Relaxed structures: CsCoS2

A uniaxial stress strained CsCoS2 along [001]. Positive strain is tensile. Indices refer to the conventional cell of the ordered crystal (Immm). The atoms and the rest of the lattice relaxed, so that the only stress is the imposed one.

CsCoS2 (Immm), -1.2% uniaxial strain along [001], spin-polarized, relaxed in r2SCAN:
{"group": "Immm", "cell": {"a": 5.383, "b": 7.23, "c": 11.999}, "sites": [["Co", "4e", 0.2477, 0, 0], ["Cs", "4i", 0, 0, 0.3308], ["S", "4g", 0, 0.2448, 0], ["S", "4j", 0, 0.5, 0.3533]]}

CsCoS2 (Immm), -1.2% uniaxial strain along [001], spin-polarized, relaxed in PBEsol:
{"group": "Immm", "cell": {"a": 5.134, "b": 6.859, "c": 11.618}, "sites": [["Co", "4e", 0.2495, 0, 0], ["Cs", "4i", 0, 0, 0.329], ["S", "4g", 0, 0.2461, 0], ["S", "4j", 0, 0.5, 0.3549]]}

CsCoS2 (Immm), -1.2% uniaxial strain along [001], spin-polarized, relaxed in HSE06:
{"group": "Immm", "cell": {"a": 5.376, "b": 7.356, "c": 12.281}, "sites": [["Co", "4e", 0.2479, 0, 0], ["Cs", "4i", 0, 0, 0.3294], ["S", "4g", 0, 0.2433, 0], ["S", "4j", 0, 0.5, 0.3551]]}

CsCoS2 (Immm), -2.4% uniaxial strain along [001], spin-polarized, relaxed in r2SCAN:
{"group": "Immm", "cell": {"a": 5.401, "b": 7.237, "c": 11.853}, "sites": [["Co", "4e", 0.2475, 0, 0], ["Cs", "4i", 0, 0, 0.3307], ["S", "4g", 0, 0.2443, 0], ["S", "4j", 0, 0.5, 0.352]]}

CsCoS2 (Immm), -2.4% uniaxial strain along [001], spin-polarized, relaxed in PBEsol:
{"group": "Immm", "cell": {"a": 5.15, "b": 6.871, "c": 11.477}, "sites": [["Co", "4e", 0.2495, 0, 0], ["Cs", "4i", 0, 0, 0.3293], ["S", "4g", 0, 0.2453, 0], ["S", "4j", 0, 0.5, 0.3534]]}

CsCoS2 (Immm), -2.4% uniaxial strain along [001], spin-polarized, relaxed in HSE06:
{"group": "Immm", "cell": {"a": 5.39, "b": 7.367, "c": 12.132}, "sites": [["Co", "4e", 0.2479, 0, 0], ["Cs", "4i", 0, 0, 0.3293], ["S", "4g", 0, 0.2426, 0], ["S", "4j", 0, 0.5, 0.3537]]}

CsCoS2 (Immm), -3.6% uniaxial strain along [001], spin-polarized, relaxed in r2SCAN:
{"group": "Immm", "cell": {"a": 5.419, "b": 7.244, "c": 11.707}, "sites": [["Co", "4e", 0.2475, 0, 0], ["Cs", "4i", 0, 0, 0.3306], ["S", "4g", 0, 0.2436, 0], ["S", "4j", 0, 0.5, 0.3506]]}

CsCoS2 (Immm), -3.6% uniaxial strain along [001], spin-polarized, relaxed in PBEsol:
{"group": "Immm", "cell": {"a": 5.163, "b": 6.887, "c": 11.336}, "sites": [["Co", "4e", 0.2495, 0, 0], ["Cs", "4i", 0, 0, 0.3296], ["S", "4g", 0, 0.2444, 0], ["S", "4j", 0, 0.5, 0.3519]]}

CsCoS2 (Immm), -3.6% uniaxial strain along [001], spin-polarized, relaxed in HSE06:
{"group": "Immm", "cell": {"a": 5.406, "b": 7.379, "c": 11.983}, "sites": [["Co", "4e", 0.2477, 0, 0], ["Cs", "4i", 0, 0, 0.3292], ["S", "4g", 0, 0.242, 0], ["S", "4j", 0, 0.5, 0.3522]]}

CsCoS2 (Immm), -3.6% uniaxial strain along [001], other dimensions held, spin-polarized, relaxed in r2SCAN:
{"group": "Immm", "cell": {"a": 5.368, "b": 7.217, "c": 11.707}, "sites": [["Co", "4e", 0.2477, 0, 0], ["Cs", "4i", 0, 0, 0.3316], ["S", "4g", 0, 0.245, 0], ["S", "4j", 0, 0.5, 0.3502]]}

CsCoS2 (Immm), -3.6% uniaxial strain along [001], other dimensions held, spin-polarized, relaxed in PBEsol:
{"group": "Immm", "cell": {"a": 5.122, "b": 6.846, "c": 11.336}, "sites": [["Co", "4e", 0.2496, 0, 0], ["Cs", "4i", 0, 0, 0.3303], ["S", "4g", 0, 0.2465, 0], ["S", "4j", 0, 0.5, 0.3515]]}

CsCoS2 (Immm), -3.6% uniaxial strain along [001], other dimensions held, spin-polarized, relaxed in HSE06:
{"group": "Immm", "cell": {"a": 5.364, "b": 7.342, "c": 11.983}, "sites": [["Co", "4e", 0.2478, 0, 0], ["Cs", "4i", 0, 0, 0.3303], ["S", "4g", 0, 0.2438, 0], ["S", "4j", 0, 0.5, 0.3519]]}
